Relaxed structures from a DFT study of an adlayer of C2H5 on Ni(111)

They can include metastable forms and reference structures, such as a clean host or a free molecule. Learned potentials proposed many of the starting structures, and made any amorphous part.

A slab (C2H5Ni64, net moment 39.2 μB), relaxed in rev-vdW-DF2 with the first 32 atoms held:
71
Lattice="9.8909 0 0 -4.9455 8.5658 0 0 0 22.5" pbc="T T F"
Ni 0 0 6
Ni 2.473 0 6
Ni 4.946 0 6
Ni 7.418 0 6
Ni -1.236 2.141 6
Ni 1.236 2.141 6
Ni 3.709 2.141 6
Ni 6.182 2.141 6
Ni -2.473 4.283 6
Ni 0 4.283 6
Ni 2.473 4.283 6
Ni 4.946 4.283 6
Ni -3.709 6.424 6
Ni -1.236 6.424 6
Ni 1.236 6.424 6
Ni 3.709 6.424 6
Ni 0 1.428 8.019
Ni 2.473 1.428 8.019
Ni 4.946 1.428 8.019
Ni 7.418 1.428 8.019
Ni -1.236 3.569 8.019
Ni 1.236 3.569 8.019
Ni 3.709 3.569 8.019
Ni 6.182 3.569 8.019
Ni -2.473 5.71 8.019
Ni 0 5.71 8.019
Ni 2.473 5.71 8.019
Ni 4.946 5.71 8.019
Ni -3.709 7.852 8.019
Ni -1.236 7.852 8.019
Ni 1.236 7.852 8.019
Ni 3.709 7.852 8.019
Ni 1.24 0.715 10.026
Ni 3.716 0.713 10.039
Ni 6.184 0.713 10.04
Ni 8.66 0.715 10.027
Ni 4.95 2.849 10.039
Ni 0.004 2.856 10.028
Ni -1.231 4.996 10.027
Ni 1.239 4.995 10.027
Ni 3.71 4.993 10.024
Ni 6.189 4.992 10.024
Ni -2.467 7.136 10.024
Ni 2.476 7.135 10.023
Ni 4.95 7.136 10.031
Ni 0.005 7.154 10.045
Ni 2.49 2.846 10.052
Ni 7.409 2.845 10.052
Ni -1.216 2.141 12.027
Ni 1.226 2.142 12.027
Ni -2.462 4.29 12.025
Ni 0.004 4.287 12.028
Ni 2.471 4.29 12.025
Ni 4.95 4.317 12.002
Ni -3.702 6.422 12.028
Ni -1.232 6.425 12.018
Ni 1.243 6.425 12.018
Ni 3.714 6.422 12.028
Ni -2.498 8.545 12.01
Ni 2.509 8.544 12.01
Ni -4.94 8.562 12.03
Ni 4.951 0.019 12.093
Ni 3.686 2.135 12.084
Ni 6.215 2.134 12.085
C 4.952 1.391 13.657
H 4.065 2.075 13.877
H 5.838 2.075 13.881
H -0.881 8.24 14.709
H 0.899 8.251 14.722
C 4.95 0.323 14.77
H 4.939 0.818 15.758

A slab (C2H5Ni64, net moment 39.1 μB), relaxed in rev-vdW-DF2 with the first 32 atoms held:
71
Lattice="9.8909 0 0 -4.9455 8.5658 0 0 0 22.5" pbc="T T F"
Ni 0 0 6
Ni 2.473 0 6
Ni 4.946 0 6
Ni 7.418 0 6
Ni -1.236 2.141 6
Ni 1.236 2.141 6
Ni 3.709 2.141 6
Ni 6.182 2.141 6
Ni -2.473 4.283 6
Ni 0 4.283 6
Ni 2.473 4.283 6
Ni 4.946 4.283 6
Ni -3.709 6.424 6
Ni -1.236 6.424 6
Ni 1.236 6.424 6
Ni 3.709 6.424 6
Ni 0 1.428 8.019
Ni 2.473 1.428 8.019
Ni 4.946 1.428 8.019
Ni 7.418 1.428 8.019
Ni -1.236 3.569 8.019
Ni 1.236 3.569 8.019
Ni 3.709 3.569 8.019
Ni 6.182 3.569 8.019
Ni -2.473 5.71 8.019
Ni 0 5.71 8.019
Ni 2.473 5.71 8.019
Ni 4.946 5.71 8.019
Ni -3.709 7.852 8.019
Ni -1.236 7.852 8.019
Ni 1.236 7.852 8.019
Ni 3.709 7.852 8.019
Ni 3.71 0.713 10.04
Ni 6.186 0.715 10.022
Ni 8.659 0.714 10.023
Ni 0.019 2.845 10.049
Ni 4.936 2.846 10.047
Ni 7.421 2.856 10.022
Ni -1.236 4.993 10.022
Ni 1.239 4.993 10.023
Ni 3.715 4.992 10.023
Ni 6.185 4.995 10.027
Ni 0.001 7.133 10.022
Ni 2.477 7.136 10.03
Ni 4.952 7.135 10.023
Ni -2.469 7.152 10.047
Ni 1.244 0.719 10.054
Ni 2.472 2.847 10.054
Ni 6.196 2.14 12.02
Ni 8.641 2.137 12.011
Ni -2.47 4.281 12.025
Ni -0.003 4.297 12.011
Ni 2.481 4.321 12.007
Ni 4.954 4.288 12.024
Ni -1.228 6.413 12.02
Ni 1.242 6.422 12.028
Ni 3.714 6.421 12.028
Ni 6.181 6.414 12.024
Ni 0.044 8.541 12
Ni 4.916 8.539 12.007
Ni 2.478 8.562 12.028
Ni 1.234 2.143 12.142
Ni 3.727 2.148 12.089
Ni -2.47 8.547 12.09
C 2.593 1.357 13.668
H 0.631 2.493 13.889
H 2.706 0.274 13.963
H 3.587 1.804 13.961
C 1.47 2.006 14.486
H 0.949 1.261 15.105
H 1.854 2.826 15.109

A slab (C2H5Ni64, net moment 39.4 μB), relaxed in rev-vdW-DF2 with the first 32 atoms held:
71
Lattice="9.8909 0 0 -4.9455 8.5658 0 0 0 22.5" pbc="T T F"
Ni 0 0 6
Ni 2.473 0 6
Ni 4.946 0 6
Ni 7.418 0 6
Ni -1.236 2.141 6
Ni 1.236 2.141 6
Ni 3.709 2.141 6
Ni 6.182 2.141 6
Ni -2.473 4.283 6
Ni 0 4.283 6
Ni 2.473 4.283 6
Ni 4.946 4.283 6
Ni -3.709 6.424 6
Ni -1.236 6.424 6
Ni 1.236 6.424 6
Ni 3.709 6.424 6
Ni 0 1.428 8.019
Ni 2.473 1.428 8.019
Ni 4.946 1.428 8.019
Ni 7.418 1.428 8.019
Ni -1.236 3.569 8.019
Ni 1.236 3.569 8.019
Ni 3.709 3.569 8.019
Ni 6.182 3.569 8.019
Ni -2.473 5.71 8.019
Ni 0 5.71 8.019
Ni 2.473 5.71 8.019
Ni 4.946 5.71 8.019
Ni -3.709 7.852 8.019
Ni -1.236 7.852 8.019
Ni 1.236 7.852 8.019
Ni 3.709 7.852 8.019
Ni 1.239 0.712 10.038
Ni 3.704 0.706 10.038
Ni 6.185 0.713 10.028
Ni 8.665 0.705 10.042
Ni 0.013 2.851 10.042
Ni 2.468 2.851 10.041
Ni 4.947 2.852 10.023
Ni 7.422 2.853 10.02
Ni -1.234 4.994 10.028
Ni 1.24 4.995 10.029
Ni 3.714 4.994 10.028
Ni 6.185 4.997 10.023
Ni -2.468 7.147 10.038
Ni 0.003 7.137 10.027
Ni 2.476 7.136 10.029
Ni 4.947 7.144 10.041
Ni 6.184 2.139 12.024
Ni 3.742 2.154 12.01
Ni 8.626 2.158 12.003
Ni -2.47 4.282 12.024
Ni 0.002 4.291 12.023
Ni 2.478 4.291 12.024
Ni 4.949 4.281 12.026
Ni -1.231 6.426 12.018
Ni 1.236 6.424 12.031
Ni 3.705 6.415 12.024
Ni 6.188 6.389 12.01
Ni 0.001 8.56 12.018
Ni 2.466 8.56 12.023
Ni 2.449 0.014 12.102
Ni 1.253 2.147 12.091
Ni 4.948 8.548 12.09
C 1.247 0.708 13.684
H 0.216 0.28 13.911
H 1.102 1.814 13.911
H 3.193 0.613 14.705
H -2.639 7.636 14.702
C 2.193 0.162 14.772
H 1.783 0.395 15.771

A slab (C2H5Ni64, net moment 39.2 μB), relaxed in rev-vdW-DF2 with the first 32 atoms held:
71
Lattice="9.8909 0 0 -4.9455 8.5658 0 0 0 22.5" pbc="T T F"
Ni 0 0 6
Ni 2.473 0 6
Ni 4.946 0 6
Ni 7.418 0 6
Ni -1.236 2.141 6
Ni 1.236 2.141 6
Ni 3.709 2.141 6
Ni 6.182 2.141 6
Ni -2.473 4.283 6
Ni 0 4.283 6
Ni 2.473 4.283 6
Ni 4.946 4.283 6
Ni -3.709 6.424 6
Ni -1.236 6.424 6
Ni 1.236 6.424 6
Ni 3.709 6.424 6
Ni 0 1.428 8.019
Ni 2.473 1.428 8.019
Ni 4.946 1.428 8.019
Ni 7.418 1.428 8.019
Ni -1.236 3.569 8.019
Ni 1.236 3.569 8.019
Ni 3.709 3.569 8.019
Ni 6.182 3.569 8.019
Ni -2.473 5.71 8.019
Ni 0 5.71 8.019
Ni 2.473 5.71 8.019
Ni 4.946 5.71 8.019
Ni -3.709 7.852 8.019
Ni -1.236 7.852 8.019
Ni 1.236 7.852 8.019
Ni 3.709 7.852 8.019
Ni 1.239 0.713 10.04
Ni 3.715 0.715 10.027
Ni 6.185 0.715 10.026
Ni 8.662 0.713 10.039
Ni 0.004 2.849 10.039
Ni 4.949 2.856 10.028
Ni -1.235 4.992 10.024
Ni 1.243 4.992 10.024
Ni 3.715 4.996 10.027
Ni 6.184 4.995 10.027
Ni -2.47 7.135 10.023
Ni 0.004 7.136 10.031
Ni 2.479 7.136 10.024
Ni 4.95 7.154 10.045
Ni 2.463 2.845 10.052
Ni 7.435 2.846 10.052
Ni 3.729 2.14 12.028
Ni 6.172 2.142 12.027
Ni -2.475 4.29 12.024
Ni 0.004 4.316 12.002
Ni 2.484 4.29 12.025
Ni 4.949 4.287 12.028
Ni -3.703 6.425 12.018
Ni -1.232 6.422 12.028
Ni 1.243 6.422 12.028
Ni 3.714 6.425 12.018
Ni -2.436 8.543 12.01
Ni 2.448 8.545 12.01
Ni 0.006 8.562 12.03
Ni 0.005 0.019 12.093
Ni 1.27 2.134 12.085
Ni 8.632 2.135 12.084
C 0.004 1.388 13.658
H -0.879 2.079 13.877
H 0.893 2.067 13.881
H -4.074 8.23 14.714
H 4.037 8.259 14.721
C -0.008 0.321 14.771
H 0.005 0.817 15.758

A slab (C2H5Ni64, net moment 39.3 μB), relaxed in rev-vdW-DF2 with the first 32 atoms held:
71
Lattice="9.8909 0 0 -4.9455 8.5658 0 0 0 22.5" pbc="T T F"
Ni 0 0 6
Ni 2.473 0 6
Ni 4.946 0 6
Ni 7.418 0 6
Ni -1.236 2.141 6
Ni 1.236 2.141 6
Ni 3.709 2.141 6
Ni 6.182 2.141 6
Ni -2.473 4.283 6
Ni 0 4.283 6
Ni 2.473 4.283 6
Ni 4.946 4.283 6
Ni -3.709 6.424 6
Ni -1.236 6.424 6
Ni 1.236 6.424 6
Ni 3.709 6.424 6
Ni 0 1.428 8.019
Ni 2.473 1.428 8.019
Ni 4.946 1.428 8.019
Ni 7.418 1.428 8.019
Ni -1.236 3.569 8.019
Ni 1.236 3.569 8.019
Ni 3.709 3.569 8.019
Ni 6.182 3.569 8.019
Ni -2.473 5.71 8.019
Ni 0 5.71 8.019
Ni 2.473 5.71 8.019
Ni 4.946 5.71 8.019
Ni -3.709 7.852 8.019
Ni -1.236 7.852 8.019
Ni 1.236 7.852 8.019
Ni 3.709 7.852 8.019
Ni 3.714 0.707 10.048
Ni 6.171 0.702 10.05
Ni 8.657 0.71 10.033
Ni 0.003 2.849 10.025
Ni 7.42 2.849 10.025
Ni 2.477 2.853 10.03
Ni 4.948 2.853 10.025
Ni -1.233 4.995 10.02
Ni 1.236 4.996 10.028
Ni 3.712 4.997 10.029
Ni 6.189 4.996 10.026
Ni -2.47 7.145 10.036
Ni 0.006 7.146 10.035
Ni 2.476 7.138 10.028
Ni 4.949 7.138 10.029
Ni 1.253 0.703 10.057
Ni -1.235 2.139 12.028
Ni 6.199 2.147 12.013
Ni 1.221 2.156 12.019
Ni 3.713 2.175 12.026
Ni 0.003 4.277 12.024
Ni 2.472 4.293 12.024
Ni 4.952 4.292 12.019
Ni 7.42 4.276 12.025
Ni -1.227 6.381 11.991
Ni 1.246 6.422 12.018
Ni 3.711 6.426 12.03
Ni 6.176 6.416 12.017
Ni 2.468 8.562 12.029
Ni 4.943 8.563 12.029
Ni 2.486 0.008 12.116
Ni 4.918 0.01 12.141
C 3.801 0.096 13.829
H -2.25 8.393 13.921
H 3.609 2.251 14.284
H -0.653 7.768 14.261
C 4.062 1.327 14.699
H 5.138 1.513 14.82
H 3.619 1.19 15.703

A slab (C4H10Ni64, net moment 38.6 μB), relaxed in rev-vdW-DF2 with the first 32 atoms held:
78
Lattice="9.8909 0 0 -4.9455 8.5658 0 0 0 22.5" pbc="T T F"
Ni 0 0 6
Ni 2.473 0 6
Ni 4.946 0 6
Ni 7.418 0 6
Ni -1.236 2.141 6
Ni 1.236 2.141 6
Ni 3.709 2.141 6
Ni 6.182 2.141 6
Ni -2.473 4.283 6
Ni 0 4.283 6
Ni 2.473 4.283 6
Ni 4.946 4.283 6
Ni -3.709 6.424 6
Ni -1.236 6.424 6
Ni 1.236 6.424 6
Ni 3.709 6.424 6
Ni 0 1.428 8.019
Ni 2.473 1.428 8.019
Ni 4.946 1.428 8.019
Ni 7.418 1.428 8.019
Ni -1.236 3.569 8.019
Ni 1.236 3.569 8.019
Ni 3.709 3.569 8.019
Ni 6.182 3.569 8.019
Ni -2.473 5.71 8.019
Ni 0 5.71 8.019
Ni 2.473 5.71 8.019
Ni 4.946 5.71 8.019
Ni -3.709 7.852 8.019
Ni -1.236 7.852 8.019
Ni 1.236 7.852 8.019
Ni 3.709 7.852 8.019
Ni 1.24 0.712 10.021
Ni 3.715 0.71 10.035
Ni 6.181 0.712 10.034
Ni 8.662 0.713 10.017
Ni 4.947 2.846 10.033
Ni 0.007 2.854 10.019
Ni -1.23 4.999 10.019
Ni 1.242 4.997 10.033
Ni 3.708 4.992 10.031
Ni 6.19 4.993 10.015
Ni -2.468 7.136 10.018
Ni 2.476 7.131 10.03
Ni 4.934 7.125 10.045
Ni 7.409 2.845 10.051
Ni 2.489 2.86 10.069
Ni 0.018 7.147 10.065
Ni 7.458 0.012 11.991
Ni -1.215 2.137 12.026
Ni 1.222 2.129 12.021
Ni -2.462 4.29 12.023
Ni -0.026 4.267 11.998
Ni 4.985 4.299 11.982
Ni -3.702 6.418 12.017
Ni -1.242 6.424 12.014
Ni -2.501 8.54 12.009
Ni -4.941 8.559 12.019
Ni 4.948 0.027 12.096
Ni 3.688 2.118 12.079
Ni 6.217 2.137 12.084
Ni 2.492 4.264 12.076
Ni 1.234 6.449 12.07
Ni 3.696 6.409 12.092
C 4.952 1.39 13.665
C 2.499 5.721 13.659
H 4.049 2.054 13.877
H 5.822 2.096 13.881
H 2.352 4.612 13.879
H 1.458 6.135 13.872
H 4.418 5.813 14.727
H 3.532 7.351 14.718
H -0.802 8.194 14.712
C 4.979 0.339 14.793
C 3.415 6.259 14.778
H 0.973 8.335 14.781
H 4.903 0.842 15.775
H 2.982 6.015 15.765

A slab (C4H10Ni64, net moment 38.6 μB), relaxed in rev-vdW-DF2 with the first 32 atoms held:
78
Lattice="9.8909 0 0 -4.9455 8.5658 0 0 0 22.5" pbc="T T F"
Ni 0 0 6
Ni 2.473 0 6
Ni 4.946 0 6
Ni 7.418 0 6
Ni -1.236 2.141 6
Ni 1.236 2.141 6
Ni 3.709 2.141 6
Ni 6.182 2.141 6
Ni -2.473 4.283 6
Ni 0 4.283 6
Ni 2.473 4.283 6
Ni 4.946 4.283 6
Ni -3.709 6.424 6
Ni -1.236 6.424 6
Ni 1.236 6.424 6
Ni 3.709 6.424 6
Ni 0 1.428 8.019
Ni 2.473 1.428 8.019
Ni 4.946 1.428 8.019
Ni 7.418 1.428 8.019
Ni -1.236 3.569 8.019
Ni 1.236 3.569 8.019
Ni 3.709 3.569 8.019
Ni 6.182 3.569 8.019
Ni -2.473 5.71 8.019
Ni 0 5.71 8.019
Ni 2.473 5.71 8.019
Ni 4.946 5.71 8.019
Ni -3.709 7.852 8.019
Ni -1.236 7.852 8.019
Ni 1.236 7.852 8.019
Ni 3.709 7.852 8.019
Ni 1.238 0.709 10.019
Ni 3.709 0.707 10.021
Ni 6.184 0.709 10.019
Ni 8.655 0.707 10.021
Ni 2.478 2.848 10.018
Ni 7.423 2.848 10.018
Ni -1.23 4.997 10.03
Ni 1.237 4.998 10.033
Ni 3.716 4.997 10.03
Ni 6.183 4.998 10.033
Ni 0.003 7.133 10.034
Ni 4.948 7.133 10.034
Ni 0.004 2.868 10.051
Ni 4.949 2.868 10.051
Ni -2.474 7.118 10.065
Ni 2.472 7.118 10.065
Ni 0.001 0.029 12.008
Ni 2.464 0.006 12.016
Ni 4.946 0.029 12.008
Ni 7.41 0.006 12.016
Ni 1.248 2.123 12.027
Ni 3.708 2.127 12.025
Ni 6.194 2.123 12.027
Ni 8.654 2.127 12.025
Ni 2.477 4.242 11.983
Ni 7.423 4.242 11.983
Ni 0.018 4.255 12.083
Ni 4.964 4.254 12.083
Ni -1.246 6.448 12.065
Ni 1.213 6.405 12.096
Ni 3.699 6.448 12.066
Ni 6.158 6.405 12.097
C 0.024 5.731 13.659
C 4.971 5.731 13.66
H -0.163 4.628 13.879
H 4.787 4.627 13.878
H -1.002 6.192 13.855
H 3.944 6.189 13.855
H -3.818 7.314 14.725
H 1.134 7.312 14.719
H -3.057 5.704 14.816
H 1.885 5.699 14.816
C 0.926 6.236 14.804
C 5.872 6.236 14.806
H 0.431 6.061 15.776
H 5.378 6.054 15.778

A slab (C4H10Ni64, net moment 38.6 μB), relaxed in rev-vdW-DF2 with the first 32 atoms held:
78
Lattice="9.8909 0 0 -4.9455 8.5658 0 0 0 22.5" pbc="T T F"
Ni 0 0 6
Ni 2.473 0 6
Ni 4.946 0 6
Ni 7.418 0 6
Ni -1.236 2.141 6
Ni 1.236 2.141 6
Ni 3.709 2.141 6
Ni 6.182 2.141 6
Ni -2.473 4.283 6
Ni 0 4.283 6
Ni 2.473 4.283 6
Ni 4.946 4.283 6
Ni -3.709 6.424 6
Ni -1.236 6.424 6
Ni 1.236 6.424 6
Ni 3.709 6.424 6
Ni 0 1.428 8.019
Ni 2.473 1.428 8.019
Ni 4.946 1.428 8.019
Ni 7.418 1.428 8.019
Ni -1.236 3.569 8.019
Ni 1.236 3.569 8.019
Ni 3.709 3.569 8.019
Ni 6.182 3.569 8.019
Ni -2.473 5.71 8.019
Ni 0 5.71 8.019
Ni 2.473 5.71 8.019
Ni 4.946 5.71 8.019
Ni -3.709 7.852 8.019
Ni -1.236 7.852 8.019
Ni 1.236 7.852 8.019
Ni 3.709 7.852 8.019
Ni 1.243 0.711 10.014
Ni 3.713 0.713 10.019
Ni 6.187 0.711 10.035
Ni 8.653 0.711 10.033
Ni -0.011 2.842 10.045
Ni 7.42 2.846 10.033
Ni 2.479 2.852 10.019
Ni -1.23 4.994 10.014
Ni 1.241 4.996 10.019
Ni 3.714 4.994 10.035
Ni 6.18 4.994 10.033
Ni -2.484 7.125 10.045
Ni 0.006 7.135 10.019
Ni 4.947 7.129 10.033
Ni 4.962 2.86 10.069
Ni 2.489 7.143 10.069
Ni 0.04 0.014 11.99
Ni 1.242 2.133 12.017
Ni 3.698 2.128 12.02
Ni -2.433 4.297 11.99
Ni 0.003 4.278 12.017
Ni 2.442 4.258 12
Ni -1.231 6.416 12.017
Ni 1.225 6.411 12.02
Ni -0.031 8.541 12
Ni -2.47 8.561 12.017
Ni 6.183 2.149 12.08
Ni 8.644 2.126 12.095
Ni 4.96 4.268 12.081
Ni 3.71 6.432 12.08
Ni 6.171 6.409 12.095
Ni 2.487 8.551 12.081
C 7.45 1.44 13.668
C 4.978 5.723 13.668
H 7.306 0.332 13.89
H 6.413 1.859 13.887
H 4.834 4.615 13.89
H 3.94 6.141 13.887
H -0.51 1.548 14.718
H -1.413 3.076 14.719
H -2.983 5.832 14.718
H -3.887 7.36 14.72
C 8.373 1.984 14.778
C 5.9 6.267 14.778
H 7.952 1.734 15.769
H 5.479 6.017 15.769

A slab (C4H10Ni64, net moment 38.7 μB), relaxed in rev-vdW-DF2 with the first 32 atoms held:
78
Lattice="9.8909 0 0 -4.9455 8.5658 0 0 0 22.5" pbc="T T F"
Ni 0 0 6
Ni 2.473 0 6
Ni 4.946 0 6
Ni 7.418 0 6
Ni -1.236 2.141 6
Ni 1.236 2.141 6
Ni 3.709 2.141 6
Ni 6.182 2.141 6
Ni -2.473 4.283 6
Ni 0 4.283 6
Ni 2.473 4.283 6
Ni 4.946 4.283 6
Ni -3.709 6.424 6
Ni -1.236 6.424 6
Ni 1.236 6.424 6
Ni 3.709 6.424 6
Ni 0 1.428 8.019
Ni 2.473 1.428 8.019
Ni 4.946 1.428 8.019
Ni 7.418 1.428 8.019
Ni -1.236 3.569 8.019
Ni 1.236 3.569 8.019
Ni 3.709 3.569 8.019
Ni 6.182 3.569 8.019
Ni -2.473 5.71 8.019
Ni 0 5.71 8.019
Ni 2.473 5.71 8.019
Ni 4.946 5.71 8.019
Ni -3.709 7.852 8.019
Ni -1.236 7.852 8.019
Ni 1.236 7.852 8.019
Ni 3.709 7.852 8.019
Ni 1.239 0.71 10.017
Ni 3.716 0.729 10.036
Ni 6.185 0.709 10.018
Ni 8.656 0.71 10.026
Ni 0.001 2.853 10.02
Ni 2.48 2.854 10.037
Ni 4.951 2.853 10.031
Ni 7.424 2.873 10.046
Ni -1.234 4.998 10.034
Ni 1.254 4.989 10.043
Ni 3.714 4.994 10.032
Ni -2.467 7.135 10.032
Ni -0.012 7.127 10.039
Ni 2.473 7.135 10.019
Ni 4.966 7.127 10.043
Ni 6.178 4.99 10.056
Ni -0.005 0.008 12.025
Ni 2.477 0.033 11.998
Ni 1.21 2.119 12.009
Ni 6.211 2.109 12.007
Ni 8.663 2.123 12.028
Ni 0.02 4.264 12.006
Ni 4.947 4.255 12.05
Ni 1.234 6.428 12.013
Ni 3.703 6.456 11.998
Ni 0.004 8.563 12.007
Ni 2.471 8.559 12.027
Ni 3.712 2.154 12.091
Ni -2.438 4.26 12.082
Ni 2.449 4.275 12.081
Ni -1.249 6.417 12.089
Ni -3.709 6.456 12.077
C 3.706 3.518 13.665
C -2.413 5.757 13.669
H 2.824 4.208 13.883
H 4.593 4.193 13.884
H -2.545 4.649 13.894
H -3.452 6.176 13.881
H 2.79 1.821 14.718
H 4.57 1.792 14.719
H -0.488 5.888 14.726
H -1.411 7.407 14.72
C 3.691 2.449 14.777
C -1.501 6.313 14.782
H 3.697 2.941 15.767
H -1.922 6.061 15.772

A slab (C6H15Ni64, net moment 38.1 μB), relaxed in rev-vdW-DF2 with the first 32 atoms held:
85
Lattice="9.8909 0 0 -4.9455 8.5658 0 0 0 22.5" pbc="T T F"
Ni 0 0 6
Ni 2.473 0 6
Ni 4.946 0 6
Ni 7.418 0 6
Ni -1.236 2.141 6
Ni 1.236 2.141 6
Ni 3.709 2.141 6
Ni 6.182 2.141 6
Ni -2.473 4.283 6
Ni 0 4.283 6
Ni 2.473 4.283 6
Ni 4.946 4.283 6
Ni -3.709 6.424 6
Ni -1.236 6.424 6
Ni 1.236 6.424 6
Ni 3.709 6.424 6
Ni 0 1.428 8.019
Ni 2.473 1.428 8.019
Ni 4.946 1.428 8.019
Ni 7.418 1.428 8.019
Ni -1.236 3.569 8.019
Ni 1.236 3.569 8.019
Ni 3.709 3.569 8.019
Ni 6.182 3.569 8.019
Ni -2.473 5.71 8.019
Ni 0 5.71 8.019
Ni 2.473 5.71 8.019
Ni 4.946 5.71 8.019
Ni -3.709 7.852 8.019
Ni -1.236 7.852 8.019
Ni 1.236 7.852 8.019
Ni 3.709 7.852 8.019
Ni 3.716 0.708 10.027
Ni 8.659 0.707 10.028
Ni 0.009 2.85 10.009
Ni 2.477 2.857 10.01
Ni 4.954 2.854 10.028
Ni 7.419 2.852 10.027
Ni 1.239 4.992 10.01
Ni 6.188 4.987 10.025
Ni -2.461 7.138 10.025
Ni 0.002 7.138 10.029
Ni 2.48 7.138 10.027
Ni 4.945 7.139 10.025
Ni 1.245 0.694 10.066
Ni 6.187 0.71 10.082
Ni -1.246 4.998 10.066
Ni 3.727 5.006 10.066
Ni 1.25 2.147 12.015
Ni -1.192 2.158 11.979
Ni 3.679 2.158 11.979
Ni 0.015 4.267 12.015
Ni 2.469 4.278 12.015
Ni -3.701 6.42 11.972
Ni 1.245 6.377 11.98
Ni 4.946 0.019 12.072
Ni 6.215 2.132 12.071
Ni 4.941 4.304 12.07
Ni 7.4 4.26 12.097
Ni -1.243 6.394 12.072
Ni 3.715 6.452 12.097
Ni -2.434 8.547 12.095
Ni 2.465 8.542 12.07
Ni -4.908 8.56 12.072
C 6.209 3.576 13.669
C 3.72 7.821 13.669
C -1.249 7.862 13.669
H 6.082 2.464 13.881
H 5.161 3.971 13.875
H -1.07 6.756 13.877
H -0.22 8.306 13.878
H 2.82 8.488 13.878
H 4.586 8.531 13.877
H 2.617 0.886 14.74
H -1.764 3.727 14.739
H 2.891 6.085 14.738
C 7.103 4.123 14.8
H -2.727 5.221 14.766
H 4.666 6.176 14.775
C 3.744 6.776 14.803
H -3.146 7.873 14.773
C -2.163 8.366 14.804
H 6.684 3.84 15.784
H 3.701 7.281 15.786
H -1.707 8.146 15.787

A slab (C6H15Ni64, net moment 38.1 μB), relaxed in rev-vdW-DF2 with the first 32 atoms held:
85
Lattice="9.8909 0 0 -4.9455 8.5658 0 0 0 22.5" pbc="T T F"
Ni 0 0 6
Ni 2.473 0 6
Ni 4.946 0 6
Ni 7.418 0 6
Ni -1.236 2.141 6
Ni 1.236 2.141 6
Ni 3.709 2.141 6
Ni 6.182 2.141 6
Ni -2.473 4.283 6
Ni 0 4.283 6
Ni 2.473 4.283 6
Ni 4.946 4.283 6
Ni -3.709 6.424 6
Ni -1.236 6.424 6
Ni 1.236 6.424 6
Ni 3.709 6.424 6
Ni 0 1.428 8.019
Ni 2.473 1.428 8.019
Ni 4.946 1.428 8.019
Ni 7.418 1.428 8.019
Ni -1.236 3.569 8.019
Ni 1.236 3.569 8.019
Ni 3.709 3.569 8.019
Ni 6.182 3.569 8.019
Ni -2.473 5.71 8.019
Ni 0 5.71 8.019
Ni 2.473 5.71 8.019
Ni 4.946 5.71 8.019
Ni -3.709 7.852 8.019
Ni -1.236 7.852 8.019
Ni 1.236 7.852 8.019
Ni 3.709 7.852 8.019
Ni 1.236 0.706 10.028
Ni 6.19 0.708 10.029
Ni -0.001 2.85 10.025
Ni 2.479 2.851 10.01
Ni 4.949 2.857 10.012
Ni 7.426 2.854 10.025
Ni -1.23 4.987 10.023
Ni 3.712 4.992 10.012
Ni -2.473 7.141 10.026
Ni 0.011 7.139 10.024
Ni 2.475 7.138 10.029
Ni 4.952 7.136 10.026
Ni 3.713 0.697 10.068
Ni 8.654 0.707 10.081
Ni 1.225 4.998 10.064
Ni 6.2 5.005 10.065
Ni 1.272 2.157 11.978
Ni 3.712 2.161 12.021
Ni 6.158 2.16 11.98
Ni 2.487 4.264 12.016
Ni 4.943 4.281 12.015
Ni -1.229 6.417 11.963
Ni 3.716 6.381 11.99
Ni 4.952 0.023 12.078
Ni -1.215 2.119 12.059
Ni -2.477 4.303 12.07
Ni -0.02 4.262 12.093
Ni 1.26 6.392 12.065
Ni -3.707 6.452 12.096
Ni 2.442 8.545 12.099
Ni 4.925 8.541 12.066
Ni -2.448 8.561 12.076
C -1.2 3.58 13.663
C -3.715 7.82 13.669
C 1.275 7.87 13.668
H -1.3 2.464 13.863
H -2.258 3.95 13.872
H 1.159 6.754 13.865
H 0.223 8.262 13.872
H -4.599 8.509 13.87
H -2.834 8.508 13.886
H 0.718 3.791 14.723
H 5.31 6.09 14.72
H 7.141 0.934 14.813
C -0.324 4.132 14.806
H -0.32 5.232 14.806
H -2.807 6.162 14.783
C -3.722 6.772 14.8
H 3.166 8.006 14.78
C 2.142 8.402 14.827
H -0.718 3.796 15.783
H -3.774 7.275 15.783
H 1.708 8.098 15.797
